Relaxed structures: RhAl4Ge

Films of RhAl4Ge with (110) faces were cut to different thicknesses. Each has the bulk's composition, and bare surfaces. Indices refer to the conventional cell of the ordered crystal (I41/amd). The in-plane lattice was held at the bulk's, and all atoms relaxed.

RhAl4Ge (I41/amd), relaxed in PBEsol (Quantum ESPRESSO):
{"group": "I4_1/amd", "origin": 2, "cell": {"a": 5.959, "c": 11.76}, "sites": [["Al", "16f", 0.2282, 0, 0.5], ["Ge", "4a", 0, 0.25, 0.875], ["Rh", "4b", 0, 0.25, 0.375]]}

The (110) surface of RhAl4Ge (I41/amd), 4.2 Å film, relaxed in r2SCAN (VASP):
12
Lattice="7.2388 0.0016 0 -2.3217 6.8563 0 0 0 15.2979" pbc="T T F"
Ge 2.459 3.429 6.139
Al 2.452 0.727 6.699
Al 0.189 2.427 6.709
Al 4.728 4.431 6.709
Al 2.465 6.131 6.699
Rh 0 0 6.922
Rh -1.161 3.428 8.376
Al 5.889 1.003 8.589
Al 3.625 2.703 8.599
Al 1.292 4.155 8.599
Al -0.972 5.855 8.589
Ge 3.619 0.001 9.159

The (110) surface of RhAl4Ge (I41/amd), 4.2 Å film, relaxed in PBEsol (Quantum ESPRESSO):
12
Lattice="7.2338 -0.0021 0 -2.3235 6.8505 0 0 0 15.2979" pbc="T T F"
Ge 2.455 3.424 6.14
Al 2.434 0.723 6.723
Al 0.157 2.42 6.663
Al 4.753 4.428 6.663
Al 2.476 6.125 6.723
Rh 0 0 6.937
Rh -1.162 3.425 8.36
Al 5.915 1.003 8.635
Al 3.638 2.7 8.575
Al 1.272 4.149 8.575
Al -1.005 5.845 8.635
Ge 3.617 -0.001 9.158

The (110) surface of RhAl4Ge (I41/amd), 6.3 Å film, relaxed in r2SCAN (VASP):
18
Lattice="7.2388 0.0016 0 -2.3217 6.8563 0 0 0 17.41" pbc="T T F"
Al 2.385 0.67 6.444
Al 2.532 6.188 6.444
Ge 2.459 3.429 6.468
Rh 0 0 6.674
Al 0.139 2.444 6.882
Al 4.778 4.414 6.882
Ge 3.619 0.001 8.705
Al 6.087 0.836 8.668
Al 3.618 2.606 8.742
Rh -1.161 3.428 8.705
Al 1.299 4.252 8.742
Al -1.17 6.022 8.668
Al 0.188 2.513 10.528
Al 4.729 4.345 10.528
Rh 2.459 3.429 10.736
Ge 0 0 10.942
Al 2.589 0.955 10.966
Al 2.328 5.903 10.966

The (110) surface of RhAl4Ge (I41/amd), 6.3 Å film, relaxed in PBEsol (Quantum ESPRESSO):
18
Lattice="7.2338 -0.0021 0 -2.3235 6.8505 0 0 0 17.41" pbc="T T F"
Ge 2.455 3.424 6.434
Al 2.369 0.674 6.459
Al 2.542 6.174 6.459
Rh 0 0 6.697
Al 0.088 2.452 6.836
Al 4.822 4.397 6.836
Ge 3.617 -0.001 8.705
Al 6.09 0.835 8.696
Al 3.615 2.61 8.714
Rh -1.162 3.425 8.705
Al 1.295 4.239 8.714
Al -1.18 6.013 8.696
Al 0.161 2.554 10.574
Al 4.749 4.294 10.574
Rh 2.455 3.424 10.713
Ge 0 0 10.976
Al 2.577 0.964 10.951
Al 2.333 5.884 10.951

The (110) surface of RhAl4Ge (I41/amd), 8.4 Å film, relaxed in r2SCAN (VASP):
24
Lattice="7.2388 0.0016 0 -2.3217 6.8563 0 0 0 19.5222" pbc="T T F"
Al 2.407 0.673 6.488
Ge 2.459 3.429 6.489
Al 2.51 6.185 6.488
Rh 0 0 6.661
Al 0.157 2.461 6.806
Al 4.76 4.397 6.806
Al 6.07 0.905 8.584
Rh -1.161 3.428 8.622
Al -1.153 5.953 8.584
Ge 3.619 0.001 8.791
Al 3.647 2.676 8.793
Al 1.27 4.182 8.793
Ge 0 0 10.731
Al 0.028 2.675 10.729
Al 4.889 4.182 10.729
Al 2.451 0.904 10.938
Rh 2.459 3.429 10.9
Al 2.467 5.954 10.938
Al 3.776 2.461 12.716
Al 1.141 4.397 12.716
Rh 3.619 0.001 12.861
Al 6.027 0.674 13.034
Ge -1.161 3.428 13.033
Al -1.11 6.184 13.034

The (110) surface of RhAl4Ge (I41/amd), 8.4 Å film, relaxed in PBEsol (Quantum ESPRESSO):
24
Lattice="7.2338 -0.0021 0 -2.3235 6.8505 0 0 0 19.5222" pbc="T T F"
Al 2.394 0.668 6.48
Ge 2.455 3.424 6.468
Al 2.517 6.181 6.48
Rh 0 0 6.673
Al 0.124 2.461 6.781
Al 4.786 4.387 6.781
Al 6.069 0.9 8.601
Rh -1.162 3.425 8.632
Al -1.159 5.949 8.601
Ge 3.617 -0.001 8.775
Al 3.641 2.674 8.781
Al 1.269 4.174 8.781
Ge 0 0 10.747
Al 0.025 2.675 10.742
Al 4.886 4.173 10.742
Al 2.452 0.901 10.921
Rh 2.455 3.424 10.89
Al 2.458 5.948 10.921
Al 3.741 2.46 12.741
Al 1.169 4.388 12.741
Rh 3.617 -0.001 12.849
Al 6.011 0.667 13.042
Al -1.1 6.182 13.042
Ge -1.162 3.425 13.054
